Relaxed structures from a DFT study of the aqueous cleavage of the Si-N bond of Si(NH2)2(OH)-NHSiH3 (a cluster model of silicon nitride) by HF with H3O⁺; 3 further explicit waters, its parts already together

They can include metastable forms and fragments. Learned potentials proposed many of the starting structures.

The reactants' complex (1 F, 19 H, 3 N, 5 O and 2 Si atoms, charge +1, singlet), relaxed in B3LYP-D4 in a continuum of water:
30
pbc="F F F"
N 0.276 1.123 0.694
Si -0.51 -0.393 1.321
N 0.087 -1.568 0.07
O -2.091 -0.265 1.238
N 0.08 -0.788 2.842
Si 1.717 -1.071 3.392
F -3.115 0.341 -0.881
O 0.389 0.746 -2.976
O -1.424 -1.263 -2.202
O -1.319 2.156 -1.364
O 2.194 0.038 -1.038
H 1.186 0.929 0.214
H 0.45 1.81 1.439
H -0.505 -1.522 -0.82
H 0.054 -2.541 0.402
H -2.581 -0.006 0.343
H -0.189 1.404 -2.52
H 2.099 -0.087 4.432
H 1.854 -2.439 3.944
H 2.577 -0.911 2.196
H -0.319 1.605 -0.033
H 3.133 0.218 -1.195
H 0.557 1.102 -3.862
H -1.642 3.069 -1.38
H -0.644 -0.869 3.562
H -0.825 -0.632 -2.658
H -2.142 -0.695 -1.827
H -2.114 1.566 -1.242
H 1.059 -1.372 -0.238
H 1.71 0.315 -1.853

The products' complex (1 F, 19 H, 3 N, 5 O and 2 Si atoms, charge +1, singlet), relaxed in B3LYP-D4 in a continuum of water:
30
pbc="F F F"
N 0.359 -1.244 -0.48
Si 1.176 -1.461 1.266
N 2.017 -1.884 2.954
O 2.517 -0.606 0.849
N -0.856 2.357 -0.882
Si -1.565 2.208 -2.469
F 1.158 -3.076 0.969
O 2.122 1.249 -1.127
O -0.083 -0.807 2.082
O -2.533 -1.855 -0.41
O -2.056 0.547 0.84
H -0.606 -1.617 -0.526
H 0.304 -0.265 -0.776
H 2.917 -2.361 2.832
H 1.436 -2.495 3.538
H 2.461 0.016 0.085
H -0.973 3.268 -0.431
H -0.977 3.112 -3.495
H -1.367 0.806 -2.91
H -3.012 2.508 -2.353
H 0.9 -1.729 -1.203
H -2.665 1.025 1.422
H 2.297 0.993 -2.047
H 2.673 2.034 -0.982
H 0.14 2.109 -0.839
H -0.813 -0.321 1.617
H -2.546 -0.961 0.004
H -2.979 -1.745 -1.263
H 2.204 -1.041 3.506
H -1.648 1.235 0.231

An intermediate (1 F, 19 H, 3 N, 5 O and 2 Si atoms, charge +1, singlet), relaxed in B3LYP-D4 in a continuum of water:
30
pbc="F F F"
N -0.159 0.964 1.805
Si 0.738 1.384 0.145
N 1.809 1.933 -1.396
O 1.709 0.05 0.236
N -0.713 1.456 -0.772
Si -2.423 1.302 -0.498
F 1.292 2.744 0.883
O 1.442 -1.854 2.111
O -1.194 -2.51 -1.073
O -1.22 -1.734 1.525
O 1.346 -1.791 -1.821
H -0.663 0.057 1.784
H 0.526 0.89 2.565
H 2.799 1.999 -1.138
H 1.543 2.852 -1.766
H -0.826 1.682 2.105
H -1.825 -1.976 -1.579
H -2.732 1.536 0.931
H -3.122 2.314 -1.328
H -2.944 -0.037 -0.878
H -0.301 -2.239 -1.407
H 1.763 1.273 -2.18
H 1.866 -2.673 1.812
H -1.277 -2.032 0.578
H -0.549 1.641 -1.764
H 1.416 -1.343 -2.678
H 0.472 -2 1.992
H 1.625 -0.625 0.965
H 1.556 -1.1 -1.153
H -1.951 -2.166 1.99

An intermediate (1 F, 19 H, 3 N, 5 O and 2 Si atoms, charge +1, singlet), relaxed in B3LYP-D4 in a continuum of water:
30
pbc="F F F"
N 2.199 1.663 0.265
Si 0.429 0.933 -0.161
N -0.066 1.355 1.682
O 0.891 0.565 -1.785
N -1.421 0.393 -0.494
Si -1.69 -0.753 -1.863
F -0.029 2.522 -0.57
O -0.566 -2.471 1.769
O 0.864 -0.629 0.407
O 2.351 -1.697 -1.858
O -2.373 -0.487 2.148
H 2.175 2.621 0.631
H 2.78 1.691 -0.578
H -0.227 2.357 1.818
H 0.663 1.076 2.347
H 0.839 1.299 -2.412
H -1.859 -1.332 2.092
H -3.074 -1.258 -1.7
H -0.738 -1.871 -1.761
H -1.581 -0.008 -3.13
H 2.71 1.092 0.947
H -3.308 -0.737 2.187
H -0.827 -3.156 1.135
H 3.295 -1.493 -1.785
H -1.962 1.249 -0.673
H -0.029 -1.821 1.243
H 1.408 -1.147 -0.216
H 1.916 -0.83 -2.049
H -0.921 0.874 1.996
H -1.85 -0.001 0.366

An intermediate (1 F, 19 H, 3 N, 5 O and 2 Si atoms, charge +1, singlet), relaxed in B3LYP-D4 in a continuum of water:
30
pbc="F F F"
N -0.149 2.144 0.763
Si 0.669 0.36 0.468
N 1.34 -1.455 0.199
O -0.08 -0.241 1.83
N 2.269 1.001 0.532
Si 2.948 2.595 0.624
F -0.984 -3.236 -0.425
O -0.14 -1.791 -2.631
O -0.181 0.341 -0.962
O -2.918 0.263 -0.736
O -2.912 -2.119 0.431
H -1.172 2.057 0.771
H 0.051 2.813 0.012
H 0.57 -2.132 0.099
H 1.927 -1.558 -0.636
H -0.584 0.35 2.405
H -0.794 -1.68 -3.338
H 2.455 3.465 -0.476
H 2.596 3.279 1.898
H 4.42 2.46 0.53
H 0.098 2.6 1.649
H -2.978 -1.209 0.008
H -3.726 -2.59 0.192
H -0.535 -2.442 -2.016
H 3.007 0.299 0.464
H -0.104 -0.421 -1.592
H -1.945 0.393 -0.846
H -3.207 0.984 -0.154
H 1.902 -1.773 0.995
H -1.842 -2.756 -0.056

An intermediate (1 F, 19 H, 3 N, 5 O and 2 Si atoms, charge +1, singlet), relaxed in B3LYP-D4 in a continuum of water:
30
pbc="F F F"
N -1.094 0.57 -1.253
Si 0.276 -0.53 -0.654
N 1.309 0.017 -2.184
O 0.137 -2.054 -1.245
N 1.477 0.042 0.418
Si 1.746 -0.327 2.099
F -0.873 2.755 0.159
O -1.887 -3.236 0.332
O -0.801 -0.901 0.829
O 1.23 2.903 -1.466
O -1.798 1.157 1.965
H -1.066 0.8 -2.252
H -2.016 0.156 -1.078
H 1.457 1.044 -2.156
H 0.868 -0.21 -3.082
H -0.476 -2.675 -0.801
H -1.074 1.501 -0.722
H 1.654 -1.782 2.37
H 3.124 0.134 2.402
H 0.807 0.373 3.008
H 2.028 3.152 -0.976
H -1.783 -3.954 0.977
H 2.235 -0.425 -2.2
H -2.784 -3.33 -0.026
H -1.445 1.882 1.367
H -1.253 -0.124 1.343
H 0.498 2.942 -0.799
H 2.259 0.544 0
H -1.376 -1.718 0.8
H -1.378 1.298 2.828

An intermediate (1 F, 19 H, 3 N, 5 O and 2 Si atoms, charge +1, singlet), relaxed in B3LYP-D4 in a continuum of water:
30
pbc="F F F"
N 1.047 0.821 -2.344
Si 1.311 -0.038 -0.586
N 1.664 -1.05 1.068
O -0.013 -1.172 -1.001
N 0.113 1.056 0.22
Si 0.465 2.666 0.748
F 2.399 -1.126 -1.377
O -1.226 -0.136 2.379
O 2.606 1.041 -0.202
O -4.149 -1.407 -0.419
O -1.772 -1.9 0.568
H 1.392 1.784 -2.345
H 0.062 0.853 -2.62
H 1.791 -0.422 1.866
H 2.522 -1.602 0.988
H 0.292 -1.928 -1.523
H -2.681 -1.703 0.174
H 1.373 2.667 1.921
H 1.046 3.568 -0.285
H -0.823 3.281 1.174
H 1.547 0.329 -3.091
H -1.639 -1.286 1.369
H -0.645 0.337 1.716
H -4.192 -0.555 -0.884
H -0.813 0.993 -0.209
H 3.476 0.727 -0.48
H -0.632 -0.439 3.082
H -4.422 -2.064 -1.08
H 0.915 -1.702 1.318
H -1.014 -1.594 -0.142

An intermediate (1 F, 19 H, 3 N, 5 O and 2 Si atoms, charge +1, singlet), relaxed in B3LYP-D4 in a continuum of water:
30
pbc="F F F"
N 0.592 1.161 -2.113
Si 0.861 0.308 -0.369
N 1.16 -0.769 1.237
O -0.399 -0.96 -0.943
N -0.48 1.241 0.383
Si -0.313 2.859 0.983
F 2.011 -0.692 -1.142
O 0.361 -2.948 -2.502
O 2.035 1.454 0.119
O -1.795 -0.037 2.567
O -2.164 -1.955 0.685
H 0.745 2.172 -2.053
H -0.353 1.024 -2.482
H 1.179 -0.178 2.073
H 2.062 -1.252 1.196
H -0.072 -1.72 -1.512
H -3.076 -1.919 0.359
H 0.245 3.84 0.011
H -1.678 3.333 1.341
H 0.521 2.899 2.208
H 1.24 0.807 -2.824
H -2.132 -1.334 1.459
H -0.252 -3.699 -2.461
H -1.249 0.44 1.887
H -1.377 1.105 -0.086
H 2.946 1.23 -0.112
H 1.224 -3.319 -2.258
H -1.173 -0.282 3.269
H 0.45 -1.489 1.404
H -1.119 -1.32 -0.324

An intermediate (1 F, 19 H, 3 N, 5 O and 2 Si atoms, charge +1, singlet), relaxed in B3LYP-D4 in a continuum of water:
30
pbc="F F F"
N 0.494 0.043 -1.854
Si -0.433 0.846 -0.609
N 0.744 2.421 -0.743
O 0.134 0.721 0.976
N -1.841 1.79 -0.926
Si -3.479 1.237 -1.009
F -1.416 -0.597 -0.402
O 2.033 -1.916 -0.641
O 2.462 -0.517 1.734
O -0.065 -2.758 0.414
O 0.72 -2.35 2.815
H -0.029 -0.639 -2.404
H 1.047 0.613 -2.494
H 0.707 2.885 -1.656
H 0.505 3.13 -0.042
H -0.348 0.075 1.514
H -1.724 2.785 -1.107
H -3.973 0.675 0.275
H -4.315 2.42 -1.344
H -3.695 0.209 -2.059
H 1.726 2.177 -0.578
H 1.592 -1.156 -1.131
H 2.442 -1.484 0.142
H 0.854 -2.488 -0.068
H 1.755 0.114 1.461
H 3.16 0.012 2.15
H 0.139 -2.622 1.415
H -0.699 -2.043 0.149
H 0.094 -1.914 3.415
H 1.408 -1.671 2.608
